Relaxed structures: Fm-3m CaO(100) on I-42d AgAlS2(101)

9 cells of CaO(100) on 3 of AgAlS2(101), with [01-2] along [1-3-1]; the film is strained by +2.4% and −4.9% in the plane and +0.7% along its normal. The learned potential PET-MAD placed the film on the substrate, for up to three pairs of terminations. DFT then relaxed up to 6 Å on each side of the interface, with the rest of the substrate held and the rest of the film rigid, and the same atoms of each slab alone.

The interface (24 Ag, 24 Al, 72 Ca, 72 O and 48 S atoms), relaxed in r2SCAN+rVV10:
240
Lattice="8.5612 5.8781 0 -8.5612 5.8781 0 0 0 51.2" pbc="T T F"
S -3.704 2.576 6.649
S 2.004 2.576 6.649
S -0.85 8.454 6.649
Ag 0.199 1.154 7.126
Ag -2.655 7.032 7.126
Ag 3.053 7.032 7.126
Ag -5.409 3.887 7.908
Ag 0.299 3.887 7.908
Ag -2.555 9.765 7.908
S -4.406 6.165 8.455
S 1.302 6.165 8.455
S 7.01 6.165 8.455
Al -2.93 2.108 8.668
Al 2.778 2.108 8.668
Al -0.076 7.986 8.668
S -1.7 3.885 9.394
S 4.008 3.885 9.394
S 1.154 9.763 9.394
Al -2.849 5.718 10.045
Al 2.859 5.718 10.045
Al 0.005 11.596 10.045
S 1.434 1.535 10.431
S -1.419 7.413 10.431
S 4.288 7.413 10.431
Ag -0.021 3.453 11.268
Ag -2.875 9.331 11.268
Ag 2.833 9.331 11.268
S -4.029 5.259 11.904
S 1.679 5.259 11.904
S 7.386 5.259 11.904
Ag -5.707 7.075 12.527
Ag 0 7.075 12.527
Ag 5.707 7.075 12.527
S -1.427 3.135 13.371
S 4.281 3.135 13.371
S 1.427 9.013 13.371
Al -2.854 4.829 13.775
Al 2.854 4.829 13.775
Al 0 10.707 13.775
S -7.386 6.645 14.398
S -1.679 6.645 14.398
S 4.029 6.645 14.398
Al 0 2.583 15.022
Al -2.854 8.461 15.022
Al 2.854 8.461 15.022
S -4.281 4.276 15.426
S 1.427 4.276 15.426
S -1.427 10.154 15.426
Ag -5.707 6.214 16.27
Ag 0 6.214 16.27
Ag 5.708 6.214 16.27
S -1.175 2.152 16.893
S -4.029 8.03 16.893
S 1.679 8.03 16.893
Ag -2.854 3.968 17.517
Ag 2.854 3.968 17.517
Ag 0 9.846 17.517
S -7.134 5.906 18.361
S -1.427 5.906 18.361
S 4.281 5.906 18.361
Al 0 1.722 18.764
Al -2.854 7.6 18.764
Al 2.854 7.6 18.764
S -4.532 3.538 19.388
S 1.175 3.538 19.388
S -1.679 9.416 19.388
Al -5.707 5.353 20.012
Al 0 5.353 20.012
Al 5.707 5.353 20.012
S -1.426 1.153 20.442
S -4.281 7.047 20.439
S 1.396 7.076 20.429
Ag -2.876 3.081 21.311
Ag 2.809 3.088 21.338
Ag -0.211 8.907 21.473
S -6.971 4.902 21.804
S -1.221 4.952 21.829
S 4.58 4.849 21.884
Ag 2.743 6.551 22.518
Ag -2.928 6.716 22.581
Ag -0.418 0.462 22.725
S 1.128 2.513 23.153
S 4.196 8.517 23.329
Al -5.76 4.374 23.601
Al -0.024 4.434 23.656
S -1.503 8.517 23.675
Al 5.68 4.451 23.846
Al 3.106 2.195 24.045
S -4.58 6.11 24.492
S 1.234 6.082 24.519
S 6.66 6.233 24.775
Al -3.038 2.368 25.144
S 3.896 3.922 25.067
S -1.532 4.007 25.178
Al 0.16 7.949 25.204
S 1.373 9.801 25.196
O 4.954 8.335 26.819
O 0.023 7.79 26.967
Ca 0.73 5.453 27.546
Ca 2.642 8.171 27.461
Ca -4.037 4.964 27.617
Ca 5.508 6.08 27.634
Ca -1.041 2.915 27.724
Ca -2.241 7.499 27.701
Ca -0.251 10.207 27.659
O 1.224 3.236 27.835
Ca 3.566 3.579 27.79
O 3.076 5.933 27.826
Ca -6.853 6.809 27.758
O -0.679 0.654 27.879
O -6.323 4.527 27.941
O -1.697 5.234 27.927
O -4.524 7.167 27.865
O -2.555 9.776 27.864
Ca -0.694 0.631 30.144
O -1.214 2.909 30.133
Ca -6.388 4.541 30.143
O -4.009 4.837 30.132
Ca -1.648 5.213 30.133
O 0.723 5.573 30.104
Ca 3.087 5.88 30.095
O 5.474 6.232 30.09
O -2.087 7.516 30.133
O 2.633 8.143 30.1
Ca -2.595 9.787 30.142
O -0.209 10.065 30.108
Ca -3.559 2.595 30.236
Ca 1.211 3.261 30.15
O 3.585 3.578 30.168
O -6.879 6.851 30.161
Ca -4.505 7.155 30.158
Ca 0.257 7.816 30.209
O -0.696 0.638 32.547
O -3.55 2.597 32.547
Ca -1.172 2.924 32.547
O 1.206 3.25 32.547
Ca 3.584 3.577 32.547
O -6.404 4.556 32.547
Ca -4.026 4.883 32.547
O -1.648 5.209 32.547
Ca 0.731 5.536 32.547
O 3.109 5.863 32.547
Ca 5.487 6.189 32.547
Ca -6.879 6.842 32.547
O -4.501 7.169 32.547
Ca -2.123 7.495 32.547
O 0.255 7.822 32.547
Ca 2.633 8.149 32.547
O -2.599 9.781 32.547
Ca -0.221 10.108 32.547
Ca -0.696 0.638 34.961
Ca -3.55 2.597 34.961
O -1.172 2.924 34.961
Ca 1.206 3.25 34.961
O 3.584 3.577 34.961
Ca -6.404 4.556 34.961
O -4.026 4.883 34.961
Ca -1.648 5.209 34.961
O 0.731 5.536 34.961
Ca 3.109 5.863 34.961
O 5.487 6.189 34.961
O -6.879 6.842 34.961
Ca -4.501 7.169 34.961
O -2.123 7.495 34.961
Ca 0.255 7.822 34.961
O 2.633 8.149 34.961
Ca -2.599 9.781 34.961
O -0.221 10.108 34.961
O -0.696 0.638 37.374
O -3.55 2.597 37.374
Ca -1.172 2.924 37.374
O 1.206 3.25 37.374
Ca 3.584 3.577 37.374
O -6.404 4.556 37.374
Ca -4.026 4.883 37.374
O -1.648 5.209 37.374
Ca 0.731 5.536 37.374
O 3.109 5.863 37.374
Ca 5.487 6.189 37.374
Ca -6.879 6.842 37.374
O -4.501 7.169 37.374
Ca -2.123 7.495 37.374
O 0.255 7.822 37.374
Ca 2.633 8.149 37.374
O -2.599 9.781 37.374
Ca -0.221 10.108 37.374
Ca -0.696 0.638 39.788
Ca -3.55 2.597 39.788
O -1.172 2.924 39.788
Ca 1.206 3.25 39.788
O 3.584 3.577 39.788
Ca -6.404 4.556 39.788
O -4.026 4.883 39.788
Ca -1.648 5.209 39.788
O 0.731 5.536 39.788
Ca 3.109 5.863 39.788
O 5.487 6.189 39.788
O -6.879 6.842 39.788
Ca -4.501 7.169 39.788
O -2.123 7.495 39.788
Ca 0.255 7.822 39.788
O 2.633 8.149 39.788
Ca -2.599 9.781 39.788
O -0.221 10.108 39.788
O -0.696 0.638 42.177
O -3.55 2.597 42.177
Ca -1.17 2.924 42.19
O 1.206 3.25 42.177
Ca 3.586 3.577 42.19
O -6.404 4.556 42.177
Ca -4.024 4.883 42.19
O -1.648 5.21 42.177
Ca 0.732 5.536 42.19
O 3.109 5.863 42.177
Ca 5.489 6.189 42.19
Ca -6.878 6.843 42.19
O -4.501 7.169 42.177
Ca -2.121 7.496 42.19
O 0.255 7.822 42.177
Ca 2.635 8.149 42.19
O -2.599 9.781 42.177
Ca -0.219 10.108 42.19
O -1.171 2.921 44.534
O 3.585 3.574 44.534
O -4.025 4.88 44.534
O 0.731 5.534 44.534
O 5.487 6.187 44.534
O -6.879 6.84 44.534
O -2.123 7.493 44.534
O 2.634 8.146 44.534
O -0.22 10.105 44.534
Ca -0.695 0.636 44.571
Ca -3.548 2.595 44.571
Ca 1.208 3.249 44.571
Ca -6.402 4.555 44.571
Ca -1.646 5.208 44.571
Ca 3.11 5.861 44.571
Ca -4.5 7.167 44.571
Ca 0.257 7.82 44.571
Ca -2.597 9.78 44.571

The strained slab of Fm-3m CaO(100) alone (72 Ca and 72 O atoms), relaxed in r2SCAN+rVV10:
144
Lattice="8.5612 5.8781 0 -8.5612 5.8781 0 0 0 30.24" pbc="T T F"
O -0.692 0.629 6.75
O -3.546 2.588 6.75
Ca -1.167 2.915 6.727
O 1.211 3.241 6.75
Ca 3.589 3.568 6.727
O -6.399 4.548 6.75
Ca -4.021 4.874 6.727
O -1.643 5.201 6.75
Ca 0.735 5.527 6.727
O 3.113 5.854 6.75
Ca 5.492 6.181 6.727
Ca -6.875 6.834 6.727
O -4.497 7.16 6.75
Ca -2.119 7.487 6.727
O 0.259 7.813 6.75
Ca 2.638 8.14 6.727
O -2.594 9.772 6.75
Ca -0.216 10.099 6.727
Ca -0.692 0.629 9.101
Ca -3.546 2.589 9.101
O -1.168 2.915 9.091
Ca 1.211 3.242 9.101
O 3.589 3.568 9.091
Ca -6.4 4.548 9.101
O -4.021 4.874 9.091
Ca -1.643 5.201 9.101
O 0.735 5.527 9.091
Ca 3.113 5.854 9.101
O 5.491 6.181 9.091
O -6.875 6.834 9.091
Ca -4.497 7.16 9.101
O -2.119 7.487 9.091
Ca 0.259 7.814 9.101
O 2.637 8.14 9.091
Ca -2.594 9.773 9.101
O -0.216 10.099 9.091
O -0.692 0.63 11.5
O -3.546 2.589 11.5
Ca -1.168 2.916 11.5
O 1.21 3.242 11.5
Ca 3.589 3.569 11.5
O -6.399 4.548 11.5
Ca -4.021 4.875 11.5
O -1.643 5.201 11.5
Ca 0.735 5.528 11.5
O 3.113 5.854 11.5
Ca 5.491 6.181 11.5
Ca -6.875 6.834 11.5
O -4.497 7.161 11.5
Ca -2.119 7.487 11.5
O 0.259 7.814 11.5
Ca 2.637 8.14 11.5
O -2.595 9.773 11.5
Ca -0.216 10.1 11.5
Ca -0.692 0.63 13.914
Ca -3.546 2.589 13.914
O -1.168 2.916 13.914
Ca 1.21 3.242 13.914
O 3.589 3.569 13.914
Ca -6.399 4.548 13.914
O -4.021 4.875 13.914
Ca -1.643 5.201 13.914
O 0.735 5.528 13.914
Ca 3.113 5.854 13.914
O 5.491 6.181 13.914
O -6.875 6.834 13.914
Ca -4.497 7.161 13.914
O -2.119 7.487 13.914
Ca 0.259 7.814 13.914
O 2.637 8.14 13.914
Ca -2.595 9.773 13.914
O -0.216 10.1 13.914
O -0.692 0.63 16.327
O -3.546 2.589 16.327
Ca -1.168 2.916 16.327
O 1.21 3.242 16.327
Ca 3.589 3.569 16.327
O -6.399 4.548 16.327
Ca -4.021 4.875 16.327
O -1.643 5.201 16.327
Ca 0.735 5.528 16.327
O 3.113 5.854 16.327
Ca 5.491 6.181 16.327
Ca -6.875 6.834 16.327
O -4.497 7.161 16.327
Ca -2.119 7.487 16.327
O 0.259 7.814 16.327
Ca 2.637 8.14 16.327
O -2.595 9.773 16.327
Ca -0.216 10.1 16.327
Ca -0.692 0.63 18.741
Ca -3.546 2.589 18.741
O -1.168 2.916 18.741
Ca 1.21 3.242 18.741
O 3.589 3.569 18.741
Ca -6.399 4.548 18.741
O -4.021 4.875 18.741
Ca -1.643 5.201 18.741
O 0.735 5.528 18.741
Ca 3.113 5.854 18.741
O 5.491 6.181 18.741
O -6.875 6.834 18.741
Ca -4.497 7.161 18.741
O -2.119 7.487 18.741
Ca 0.259 7.814 18.741
O 2.637 8.14 18.741
Ca -2.595 9.773 18.741
O -0.216 10.1 18.741
O -0.692 0.63 21.13
O -3.546 2.589 21.13
Ca -1.166 2.916 21.143
O 1.21 3.242 21.13
Ca 3.591 3.569 21.143
O -6.4 4.549 21.13
Ca -4.02 4.875 21.143
O -1.643 5.202 21.13
Ca 0.737 5.528 21.143
O 3.113 5.855 21.13
Ca 5.493 6.181 21.143
Ca -6.873 6.835 21.143
O -4.497 7.161 21.13
Ca -2.117 7.488 21.143
O 0.259 7.814 21.13
Ca 2.639 8.141 21.143
O -2.595 9.774 21.13
Ca -0.214 10.1 21.143
Ca -0.69 0.628 23.524
Ca -3.544 2.587 23.524
O -1.167 2.913 23.487
Ca 1.212 3.241 23.524
O 3.589 3.566 23.487
Ca -6.398 4.547 23.524
O -4.021 4.873 23.487
Ca -1.642 5.2 23.524
O 0.735 5.526 23.487
Ca 3.115 5.853 23.524
O 5.492 6.179 23.487
O -6.875 6.832 23.487
Ca -4.495 7.159 23.524
O -2.119 7.485 23.487
Ca 0.261 7.812 23.524
O 2.638 8.138 23.487
Ca -2.593 9.772 23.524
O -0.216 10.098 23.487

The interface (24 Ag, 24 Al, 72 Ca, 72 O and 48 S atoms), relaxed in r2SCAN+rVV10:
240
Lattice="8.5612 5.8781 0 -8.5612 5.8781 0 0 0 51.2" pbc="T T F"
S -4.347 6.231 6.596
S 1.361 6.231 6.596
S 7.068 6.231 6.596
S -1.622 3.973 7.397
S 4.085 3.973 7.397
S 1.232 9.851 7.397
Al -2.491 1.971 7.612
Al -5.345 7.849 7.612
Al 0.363 7.849 7.612
Al -2.877 5.673 8.147
Al 2.831 5.673 8.147
Al -0.023 11.551 8.147
S 1.316 1.601 8.668
S -1.538 7.479 8.668
S 4.169 7.479 8.668
Ag -0.135 3.585 9.407
Ag -2.989 9.463 9.407
Ag 2.718 9.463 9.407
S -4.016 5.254 10.076
S 1.691 5.254 10.076
S 7.399 5.254 10.076
Ag -5.702 7.072 10.656
Ag 0.005 7.072 10.656
Ag 5.713 7.072 10.656
S -1.427 3.135 11.545
S 4.281 3.135 11.545
S 1.427 9.013 11.545
Al -2.854 4.829 11.949
Al 2.854 4.829 11.949
Al 0 10.707 11.949
S -7.386 6.645 12.573
S -1.679 6.645 12.573
S 4.029 6.645 12.573
Al 0 2.583 13.196
Al -2.854 8.461 13.196
Al 2.854 8.461 13.196
S -4.281 4.276 13.6
S 1.427 4.276 13.6
S -1.427 10.154 13.6
Ag -5.707 6.214 14.444
Ag 0 6.214 14.444
Ag 5.708 6.214 14.444
S -1.175 2.152 15.068
S -4.029 8.03 15.068
S 1.679 8.03 15.068
Ag -2.854 3.968 15.691
Ag 2.854 3.968 15.691
Ag 0 9.846 15.691
S -7.134 5.906 16.535
S -1.427 5.906 16.535
S 4.281 5.906 16.535
Al 0 1.722 16.939
Al -2.854 7.6 16.939
Al 2.854 7.6 16.939
S -4.532 3.538 17.562
S 1.175 3.538 17.562
S -1.679 9.416 17.562
Al -5.707 5.353 18.186
Al 0 5.353 18.186
Al 5.707 5.353 18.186
S -1.427 1.169 18.59
S -4.281 7.047 18.59
S 1.427 7.047 18.59
Ag -2.854 3.107 19.433
Ag 2.854 3.107 19.433
Ag 0 8.985 19.433
S -6.883 4.923 20.057
S -1.175 4.923 20.057
S 4.532 4.923 20.057
Ag -0.029 0.819 20.694
Ag 2.798 6.691 20.722
Ag -2.833 6.753 20.691
S 1.391 2.797 21.473
S -1.378 8.679 21.539
S 4.258 8.659 21.476
Al -5.74 4.44 21.935
Al -0.016 4.478 21.933
Al 5.723 4.455 21.918
S -4.599 6.306 22.478
S 1.117 6.31 22.598
S 6.849 6.301 22.555
Al 2.794 2.273 23.148
Al -2.95 2.223 23.191
Al -0.068 8.127 23.308
S 4.25 3.959 23.546
S -1.481 3.931 23.565
S 1.439 9.833 23.669
Ag 0.242 0.388 24.026
Ag -2.737 6.141 24.031
Ag 3.092 6.213 24.041
S 1.96 1.757 25.117
S 4.717 7.666 25.137
S -1.112 7.567 25.152
Ag -0.15 3.165 25.465
Ag -5.37 3.821 25.453
Ag -3.543 8.53 25.525
O -0.249 3.368 27.701
O -5.03 4.034 27.69
Ca 0.225 5.718 27.723
O -4.006 8.598 27.733
Ca 2.151 3.027 27.763
Ca -2.639 3.666 27.756
Ca 5.026 5.058 27.786
O 2.606 5.307 27.838
Ca -4.55 6.308 27.795
Ca 3.085 7.559 27.809
Ca 1.131 10.227 27.834
Ca -0.729 1.035 27.861
O -2.188 5.944 27.902
Ca -1.589 8.258 27.852
O -1.197 10.549 27.898
O -6.928 6.608 27.986
O 5.503 7.282 28.018
O 0.771 7.945 27.952
O -0.71 1.092 30.22
O 2.143 3.045 30.175
Ca -0.241 3.372 30.187
O -2.626 3.693 30.18
Ca -5.002 4.014 30.199
O 4.982 4.973 30.19
Ca 2.606 5.319 30.182
O 0.23 5.632 30.169
Ca -2.146 5.966 30.191
O -4.523 6.301 30.175
Ca -6.901 6.632 30.228
Ca 5.465 7.283 30.241
O 3.094 7.619 30.203
Ca 0.723 7.926 30.227
O -1.676 8.263 30.216
Ca -4.04 8.59 30.197
O 1.196 10.213 30.215
Ca -1.199 10.547 30.226
Ca -0.717 1.076 32.605
Ca 2.137 3.035 32.605
O -0.241 3.362 32.605
Ca -2.619 3.689 32.605
O -4.998 4.015 32.605
Ca 4.991 4.995 32.605
O 2.613 5.321 32.605
Ca 0.234 5.648 32.605
O -2.144 5.974 32.605
Ca -4.522 6.301 32.605
O -6.9 6.628 32.605
O 5.466 7.281 32.605
Ca 3.088 7.607 32.605
O 0.71 7.934 32.605
Ca -1.668 8.261 32.605
O -4.046 8.587 32.605
Ca 1.186 10.22 32.605
O -1.193 10.546 32.605
O -0.717 1.076 35.019
O 2.137 3.035 35.019
Ca -0.241 3.362 35.019
O -2.619 3.689 35.019
Ca -4.998 4.015 35.019
O 4.991 4.995 35.019
Ca 2.613 5.321 35.019
O 0.234 5.648 35.019
Ca -2.144 5.974 35.019
O -4.522 6.301 35.019
Ca -6.9 6.628 35.019
Ca 5.466 7.281 35.019
O 3.088 7.607 35.019
Ca 0.71 7.934 35.019
O -1.668 8.261 35.019
Ca -4.046 8.587 35.019
O 1.186 10.22 35.019
Ca -1.193 10.546 35.019
Ca -0.717 1.076 37.432
Ca 2.137 3.035 37.432
O -0.241 3.362 37.432
Ca -2.619 3.689 37.432
O -4.998 4.015 37.432
Ca 4.991 4.995 37.432
O 2.613 5.321 37.432
Ca 0.234 5.648 37.432
O -2.144 5.974 37.432
Ca -4.522 6.301 37.432
O -6.9 6.628 37.432
O 5.466 7.281 37.432
Ca 3.088 7.607 37.432
O 0.71 7.934 37.432
Ca -1.668 8.261 37.432
O -4.046 8.587 37.432
Ca 1.186 10.22 37.432
O -1.193 10.546 37.432
O -0.717 1.076 39.846
O 2.137 3.035 39.846
Ca -0.241 3.362 39.846
O -2.619 3.689 39.846
Ca -4.998 4.015 39.846
O 4.991 4.995 39.846
Ca 2.613 5.321 39.846
O 0.234 5.648 39.846
Ca -2.144 5.974 39.846
O -4.522 6.301 39.846
Ca -6.9 6.628 39.846
Ca 5.466 7.281 39.846
O 3.088 7.607 39.846
Ca 0.71 7.934 39.846
O -1.668 8.261 39.846
Ca -4.046 8.587 39.846
O 1.186 10.22 39.846
Ca -1.193 10.546 39.846
Ca -0.719 1.076 42.248
Ca 2.135 3.036 42.248
O -0.241 3.362 42.236
Ca -2.621 3.689 42.248
O -4.997 4.015 42.236
Ca 4.989 4.995 42.248
O 2.613 5.322 42.236
Ca 0.233 5.648 42.248
O -2.143 5.975 42.236
Ca -4.524 6.301 42.248
O -6.9 6.628 42.236
O 5.466 7.281 42.236
Ca 3.086 7.608 42.248
O 0.71 7.934 42.236
Ca -1.67 8.261 42.248
O -4.046 8.587 42.236
Ca 1.184 10.22 42.248
O -1.192 10.547 42.236
O -0.717 1.074 44.593
O 2.136 3.033 44.593
Ca -0.243 3.361 44.629
O -2.62 3.686 44.593
Ca -4.999 4.014 44.629
O 4.99 4.992 44.593
Ca 2.611 5.32 44.629
O 0.234 5.646 44.593
Ca -2.145 5.973 44.629
O -4.522 6.299 44.593
Ca -6.902 6.626 44.629
Ca 5.465 7.279 44.629
O 3.088 7.605 44.593
Ca 0.708 7.932 44.629
O -1.669 8.258 44.593
Ca -4.048 8.585 44.629
O 1.185 10.217 44.593
Ca -1.194 10.545 44.629
